Relaxed surfaces of K2CdGeS4 (I-42m)

Miller indices refer to the conventional cell with roughly a = 7.9 Å, c = 6.7 Å. A slab's termination, or an adsorbate's site, needn't be the most stable one. Unless it was free, the lattice is the bulk crystal's, which may come from another functional.

A (100) slab (5 Cd, 5 Ge, 10 K and 20 S atoms), relaxed in r2SCAN+rVV10 with the first 12 atoms held:
40
Lattice="6.5618 0 0 0 7.6366 0 0 0 33.3122" pbc="T T F"
S 5.166 2.579 14.077
S 1.395 5.058 14.077
S 1.886 1.239 15.417
S 4.676 6.397 15.417
Cd 0 0 16.656
Ge 3.281 0 16.656
K 0 3.818 16.656
K 3.281 3.818 16.656
S 4.676 1.239 17.896
S 1.886 6.397 17.896
S 1.395 2.579 19.235
S 5.166 5.058 19.235
S 1.911 1.298 7.774
S 4.651 6.339 7.774
Cd 0 0 8.864
Ge 3.281 0 8.96
K 0 3.818 9.003
K 3.281 3.818 9.201
S 4.709 1.237 10.194
S 1.853 6.399 10.194
S 1.397 2.589 11.6
S 5.165 5.048 11.6
K 0 0 12.783
K 3.281 0 12.797
Ge 0 3.818 12.843
Cd 3.281 3.818 12.868
Cd 3.281 3.818 20.444
K 0 0 20.53
K 3.281 0 20.516
Ge 0 3.818 20.47
S 5.165 2.589 21.713
S 1.397 5.048 21.713
S 1.853 1.237 23.118
S 4.709 6.399 23.118
K 3.281 3.818 24.111
K 0 3.818 24.309
Cd 0 0 24.448
Ge 3.281 0 24.353
S 4.651 1.298 25.538
S 1.911 6.339 25.538
